Relaxed surfaces of PrMoN2 (Pnma)

Miller indices refer to the conventional cell with roughly a = 5.9 Å, b = 3.3 Å, c = 10.9 Å. A slab's termination, or an adsorbate's site, needn't be the most stable one. Unless it was free, the lattice is the bulk crystal's, which may come from another functional.

A (103) slab (12 Mo, 24 N and 12 Pr atoms), relaxed in r2SCAN:
48
Lattice="3.3288 0 0 0 20.9512 0 0 0 25.2581" pbc="T T F"
N 0.832 20.157 7.863
N 2.497 17.47 8.741
Mo 0.832 18.648 8.733
N 2.497 6.66 9.038
Mo 2.497 8.564 9.023
Pr 2.497 4.177 9.181
Pr 2.497 0.569 9.373
N 0.832 2.354 9.394
Pr 0.832 15.564 9.684
N 2.497 13.669 9.943
N 0.832 9.311 9.994
Pr 0.832 11.905 9.952
Mo 0.832 7.025 10.274
N 0.832 19.531 10.513
N 0.832 4.78 10.819
Mo 2.497 18.2 10.87
N 2.497 16.116 11.398
Mo 0.832 2.73 11.606
N 2.497 1.369 11.74
N 2.497 11.77 11.878
Mo 2.497 13.862 12.046
Pr 2.497 9.313 12.072
N 0.832 7.386 12.265
Pr 2.497 5.463 12.601
Pr 0.832 20.579 12.657
N 2.497 18.657 12.993
Mo 0.832 12.181 13.212
Pr 0.832 16.729 13.186
N 0.832 14.273 13.38
N 0.832 3.721 13.518
Mo 2.497 2.361 13.652
N 0.832 9.927 13.86
N 2.497 0.311 14.439
Mo 0.832 7.842 14.388
N 2.497 6.511 14.745
Mo 2.497 19.018 14.984
N 0.832 12.373 15.315
Pr 2.497 14.137 15.306
N 2.497 16.731 15.264
Pr 2.497 10.478 15.574
N 2.497 2.737 15.864
Pr 0.832 4.522 15.886
Pr 0.832 0.914 16.077
Mo 0.832 17.478 16.235
N 0.832 19.382 16.22
Mo 2.497 7.394 16.525
N 0.832 8.572 16.517
N 2.497 5.885 17.395

A (103) slab with N added as an adsorbate (24 Mo, 49 N and 24 Pr atoms), relaxed in r2SCAN with the first 48 atoms held:
97
Lattice="6.6575 0 0 0 20.9512 0 0 0 25.2581" pbc="T T F"
N 0.832 20.157 6.613
N 4.161 20.157 6.613
N 2.497 17.47 7.491
N 5.825 17.47 7.491
Mo 0.832 18.648 7.483
Mo 4.161 18.648 7.483
N 2.497 6.66 7.788
N 5.825 6.66 7.788
Mo 2.497 8.564 7.773
Mo 5.825 8.564 7.773
Pr 2.497 4.177 7.931
Pr 5.825 4.177 7.931
Pr 2.497 0.569 8.123
Pr 5.825 0.569 8.123
N 0.832 2.354 8.144
N 4.161 2.354 8.144
Pr 0.832 15.564 8.434
Pr 4.161 15.564 8.434
N 0.832 9.311 8.744
N 4.161 9.311 8.744
Pr 0.832 11.905 8.702
Pr 4.161 11.905 8.702
N 2.497 13.669 8.693
N 5.825 13.669 8.693
Mo 0.832 7.025 9.024
Mo 4.161 7.025 9.024
N 0.832 19.531 9.263
N 4.161 19.531 9.263
N 0.832 4.78 9.569
N 4.161 4.78 9.569
Mo 2.497 18.2 9.62
Mo 5.825 18.2 9.62
N 2.497 16.116 10.148
N 5.825 16.116 10.148
Mo 0.832 2.73 10.356
Mo 4.161 2.73 10.356
N 2.497 1.369 10.49
N 5.825 1.369 10.49
N 2.497 11.77 10.628
N 5.825 11.77 10.628
Pr 2.497 9.313 10.822
Pr 5.825 9.313 10.822
Mo 2.497 13.862 10.796
Mo 5.825 13.862 10.796
N 0.832 7.386 11.015
N 4.161 7.386 11.015
Pr 2.497 5.463 11.351
Pr 5.825 5.463 11.351
Pr 0.832 20.596 11.394
Pr 4.161 20.595 11.397
N 2.491 18.676 11.758
N 5.831 18.676 11.758
Pr 0.832 16.708 11.91
Pr 4.161 16.704 11.916
Mo 0.832 12.189 11.979
Mo 4.161 12.178 11.967
N 0.832 14.271 12.133
N 4.161 14.266 12.141
N 0.832 3.717 12.268
N 4.161 3.716 12.269
Mo 2.496 2.36 12.402
Mo 5.826 2.36 12.402
N 0.832 9.908 12.616
N 4.161 9.904 12.613
Mo 0.832 7.84 13.139
Mo 4.161 7.841 13.137
N 2.503 0.291 13.201
N 5.819 0.291 13.201
N 2.497 6.503 13.497
N 5.825 6.503 13.497
Mo 2.494 19.018 13.713
Mo 5.828 19.018 13.712
N 2.471 16.764 13.907
N 5.851 16.764 13.907
N 4.161 12.336 14.02
N 0.832 12.344 14.067
Pr 2.533 14.164 14.135
Pr 5.789 14.165 14.135
Pr 2.494 10.471 14.328
Pr 5.828 10.471 14.328
N 2.5 2.72 14.621
N 5.821 2.72 14.621
Pr 0.832 4.51 14.636
Pr 4.161 4.504 14.639
N 4.161 19.218 14.749
Pr 0.832 0.913 14.822
Pr 4.161 0.888 14.816
Mo 0.833 17.467 14.881
Mo 4.161 16.952 15.027
N 0.833 19.379 14.96
Mo 2.496 7.379 15.278
Mo 5.826 7.379 15.278
N 0.832 8.549 15.275
N 4.161 8.545 15.275
N 4.161 15.342 15.743
N 2.495 5.868 16.146
N 5.825 5.868 16.146

A (103) slab with N added as an adsorbate (24 Mo, 49 N and 24 Pr atoms), relaxed in r2SCAN with the first 48 atoms held:
97
Lattice="6.6575 0 0 0 20.9512 0 0 0 25.2581" pbc="T T F"
N 0.832 20.157 6.613
N 4.161 20.157 6.613
N 2.497 17.47 7.491
N 5.825 17.47 7.491
Mo 0.832 18.648 7.483
Mo 4.161 18.648 7.483
N 2.497 6.66 7.788
N 5.825 6.66 7.788
Mo 2.497 8.564 7.773
Mo 5.825 8.564 7.773
Pr 2.497 4.177 7.931
Pr 5.825 4.177 7.931
Pr 2.497 0.569 8.123
Pr 5.825 0.569 8.123
N 0.832 2.354 8.144
N 4.161 2.354 8.144
Pr 0.832 15.564 8.434
Pr 4.161 15.564 8.434
N 0.832 9.311 8.744
N 4.161 9.311 8.744
Pr 0.832 11.905 8.702
Pr 4.161 11.905 8.702
N 2.497 13.669 8.693
N 5.825 13.669 8.693
Mo 0.832 7.025 9.024
Mo 4.161 7.025 9.024
N 0.832 19.531 9.263
N 4.161 19.531 9.263
N 0.832 4.78 9.569
N 4.161 4.78 9.569
Mo 2.497 18.2 9.62
Mo 5.825 18.2 9.62
N 2.497 16.116 10.148
N 5.825 16.116 10.148
Mo 0.832 2.73 10.356
Mo 4.161 2.73 10.356
N 2.497 1.369 10.49
N 5.825 1.369 10.49
N 2.497 11.77 10.628
N 5.825 11.77 10.628
Pr 2.497 9.313 10.822
Pr 5.825 9.313 10.822
Mo 2.497 13.862 10.796
Mo 5.825 13.862 10.796
N 0.832 7.386 11.015
N 4.161 7.386 11.015
Pr 2.497 5.463 11.351
Pr 5.825 5.463 11.351
Pr 0.849 20.583 11.404
Pr 4.144 20.583 11.404
N 5.826 18.675 11.678
N 2.496 18.631 11.816
Pr 0.843 16.703 11.914
Pr 4.15 16.703 11.914
Mo 0.836 12.18 11.969
Mo 4.157 12.18 11.969
N 0.838 14.27 12.13
N 4.155 14.27 12.13
N 0.829 3.722 12.267
N 4.164 3.722 12.267
Mo 2.496 2.372 12.398
Mo 5.825 2.358 12.393
N 0.834 9.924 12.614
N 4.16 9.925 12.614
Mo 0.833 7.845 13.141
Mo 4.16 7.845 13.141
N 2.496 0.344 13.177
N 5.825 0.253 13.191
N 2.497 6.511 13.495
N 5.825 6.51 13.495
Mo 5.824 18.979 13.644
N 5.825 16.7 13.813
Mo 2.497 18.863 13.798
Pr 5.826 14.109 14.044
Pr 2.496 14.225 14.045
N 0.836 12.374 14.07
N 4.157 12.374 14.07
N 2.497 16.797 14.134
Pr 2.497 10.493 14.332
Pr 5.825 10.475 14.328
N 2.497 2.731 14.617
N 5.825 2.709 14.609
Pr 0.831 4.509 14.635
Pr 4.162 4.509 14.635
Pr 0.835 0.896 14.808
Pr 4.157 0.896 14.808
N 0.84 19.304 14.861
N 4.154 19.305 14.864
Mo 0.511 17.354 15.127
Mo 4.476 17.356 15.124
Mo 2.497 7.391 15.276
Mo 5.826 7.387 15.276
N 0.832 8.567 15.271
N 4.162 8.567 15.271
N 2.497 5.878 16.142
N 5.826 5.875 16.143
N 5.825 17.145 16.483

A (103) slab with O added as an adsorbate (24 Mo, 48 N, 1 O and 24 Pr atoms), relaxed in r2SCAN with the first 48 atoms held:
97
Lattice="6.6575 0 0 0 20.9512 0 0 0 25.2581" pbc="T T F"
N 0.832 20.157 6.613
N 4.161 20.157 6.613
N 2.497 17.47 7.491
N 5.825 17.47 7.491
Mo 0.832 18.648 7.483
Mo 4.161 18.648 7.483
N 2.497 6.66 7.788
N 5.825 6.66 7.788
Mo 2.497 8.564 7.773
Mo 5.825 8.564 7.773
Pr 2.497 4.177 7.931
Pr 5.825 4.177 7.931
Pr 2.497 0.569 8.123
Pr 5.825 0.569 8.123
N 0.832 2.354 8.144
N 4.161 2.354 8.144
Pr 0.832 15.564 8.434
Pr 4.161 15.564 8.434
N 0.832 9.311 8.744
N 4.161 9.311 8.744
Pr 0.832 11.905 8.702
Pr 4.161 11.905 8.702
N 2.497 13.669 8.693
N 5.825 13.669 8.693
Mo 0.832 7.025 9.024
Mo 4.161 7.025 9.024
N 0.832 19.531 9.263
N 4.161 19.531 9.263
N 0.832 4.78 9.569
N 4.161 4.78 9.569
Mo 2.497 18.2 9.62
Mo 5.825 18.2 9.62
N 2.497 16.116 10.148
N 5.825 16.116 10.148
Mo 0.832 2.73 10.356
Mo 4.161 2.73 10.356
N 2.497 1.369 10.49
N 5.825 1.369 10.49
N 2.497 11.77 10.628
N 5.825 11.77 10.628
Pr 2.497 9.313 10.822
Pr 5.825 9.313 10.822
Mo 2.497 13.862 10.796
Mo 5.825 13.862 10.796
N 0.832 7.386 11.015
N 4.161 7.386 11.015
Pr 2.497 5.463 11.351
Pr 5.825 5.463 11.351
Pr 0.832 20.588 11.404
Pr 4.161 20.593 11.393
N 2.495 18.665 11.752
N 5.827 18.665 11.752
Pr 0.832 16.712 11.897
Pr 4.161 16.704 11.89
Mo 0.832 12.191 11.979
Mo 4.161 12.177 11.972
N 0.832 14.274 12.132
N 4.161 14.268 12.145
N 0.832 3.718 12.268
N 4.161 3.718 12.268
Mo 2.496 2.362 12.401
Mo 5.825 2.362 12.401
N 0.832 9.91 12.616
N 4.161 9.907 12.613
Mo 0.832 7.84 13.138
Mo 4.161 7.842 13.137
N 2.504 0.291 13.194
N 5.818 0.291 13.194
N 2.497 6.504 13.498
N 5.825 6.504 13.498
Mo 2.527 18.988 13.711
Mo 5.795 18.988 13.711
N 2.432 16.763 13.926
N 5.89 16.763 13.926
N 4.161 12.337 14.033
N 0.832 12.353 14.07
Pr 2.533 14.171 14.135
Pr 5.789 14.171 14.135
Pr 2.493 10.471 14.327
Pr 5.829 10.471 14.327
N 2.498 2.719 14.616
N 5.824 2.719 14.616
Pr 0.832 4.505 14.636
Pr 4.161 4.499 14.638
Pr 0.832 0.899 14.814
Pr 4.161 0.877 14.816
N 4.161 19.248 14.839
Mo 4.161 17.127 14.902
Mo 0.832 17.431 14.901
N 0.832 19.342 14.918
Mo 2.496 7.379 15.279
Mo 5.826 7.379 15.279
N 0.832 8.549 15.275
N 4.161 8.547 15.275
O 4.161 15.343 15.585
N 2.496 5.868 16.147
N 5.826 5.868 16.147

A (103) slab (24 Mo, 48 N and 24 Pr atoms), relaxed in r2SCAN with the first 48 atoms held:
96
Lattice="6.6575 0 0 0 20.9512 0 0 0 25.2581" pbc="T T F"
N 0.832 20.157 6.613
N 4.161 20.157 6.613
N 2.497 17.47 7.491
N 5.825 17.47 7.491
Mo 0.832 18.648 7.483
Mo 4.161 18.648 7.483
N 2.497 6.66 7.788
N 5.825 6.66 7.788
Mo 2.497 8.564 7.773
Mo 5.825 8.564 7.773
Pr 2.497 4.177 7.931
Pr 5.825 4.177 7.931
Pr 2.497 0.569 8.123
Pr 5.825 0.569 8.123
N 0.832 2.354 8.144
N 4.161 2.354 8.144
Pr 0.832 15.564 8.434
Pr 4.161 15.564 8.434
N 0.832 9.311 8.744
N 4.161 9.311 8.744
Pr 0.832 11.905 8.702
Pr 4.161 11.905 8.702
N 2.497 13.669 8.693
N 5.825 13.669 8.693
Mo 0.832 7.025 9.024
Mo 4.161 7.025 9.024
N 0.832 19.531 9.263
N 4.161 19.531 9.263
N 0.832 4.78 9.569
N 4.161 4.78 9.569
Mo 2.497 18.2 9.62
Mo 5.825 18.2 9.62
N 2.497 16.116 10.148
N 5.825 16.116 10.148
Mo 0.832 2.73 10.356
Mo 4.161 2.73 10.356
N 2.497 1.369 10.49
N 5.825 1.369 10.49
N 2.497 11.77 10.628
N 5.825 11.77 10.628
Pr 2.497 9.313 10.822
Pr 5.825 9.313 10.822
Mo 2.497 13.862 10.796
Mo 5.825 13.862 10.796
N 0.832 7.386 11.015
N 4.161 7.386 11.015
Pr 2.497 5.463 11.351
Pr 5.825 5.463 11.351
Pr 0.832 20.579 11.41
Pr 4.161 20.579 11.41
N 2.496 18.653 11.744
N 5.826 18.653 11.744
Pr 0.832 16.728 11.938
Pr 4.161 16.728 11.938
Mo 0.832 12.176 11.964
Mo 4.161 12.176 11.964
N 0.832 14.27 12.13
N 4.161 14.27 12.13
N 0.832 3.723 12.266
N 4.161 3.723 12.267
Mo 2.497 2.364 12.399
Mo 5.825 2.364 12.399
N 0.832 9.925 12.613
N 4.161 9.925 12.613
Mo 0.832 7.847 13.139
Mo 4.16 7.847 13.138
N 2.497 0.308 13.191
N 5.825 0.307 13.191
N 2.497 6.514 13.495
N 5.825 6.514 13.496
Mo 2.497 19.008 13.739
Mo 5.825 19.009 13.738
N 2.497 16.73 14.015
N 5.825 16.729 14.015
N 0.832 12.372 14.066
N 4.161 12.372 14.066
Pr 2.496 14.137 14.057
Pr 5.825 14.137 14.057
Pr 2.496 10.479 14.329
Pr 5.825 10.479 14.329
N 2.496 2.74 14.615
N 5.825 2.74 14.615
Pr 0.832 4.519 14.635
Pr 4.161 4.518 14.636
Pr 0.832 0.913 14.822
Pr 4.161 0.914 14.822
Mo 0.832 17.472 14.984
Mo 4.161 17.474 14.985
N 0.832 19.378 14.963
N 4.161 19.38 14.965
Mo 2.496 7.395 15.275
Mo 5.825 7.394 15.275
N 0.831 8.574 15.269
N 4.161 8.573 15.27
N 2.496 5.887 16.147
N 5.826 5.886 16.147
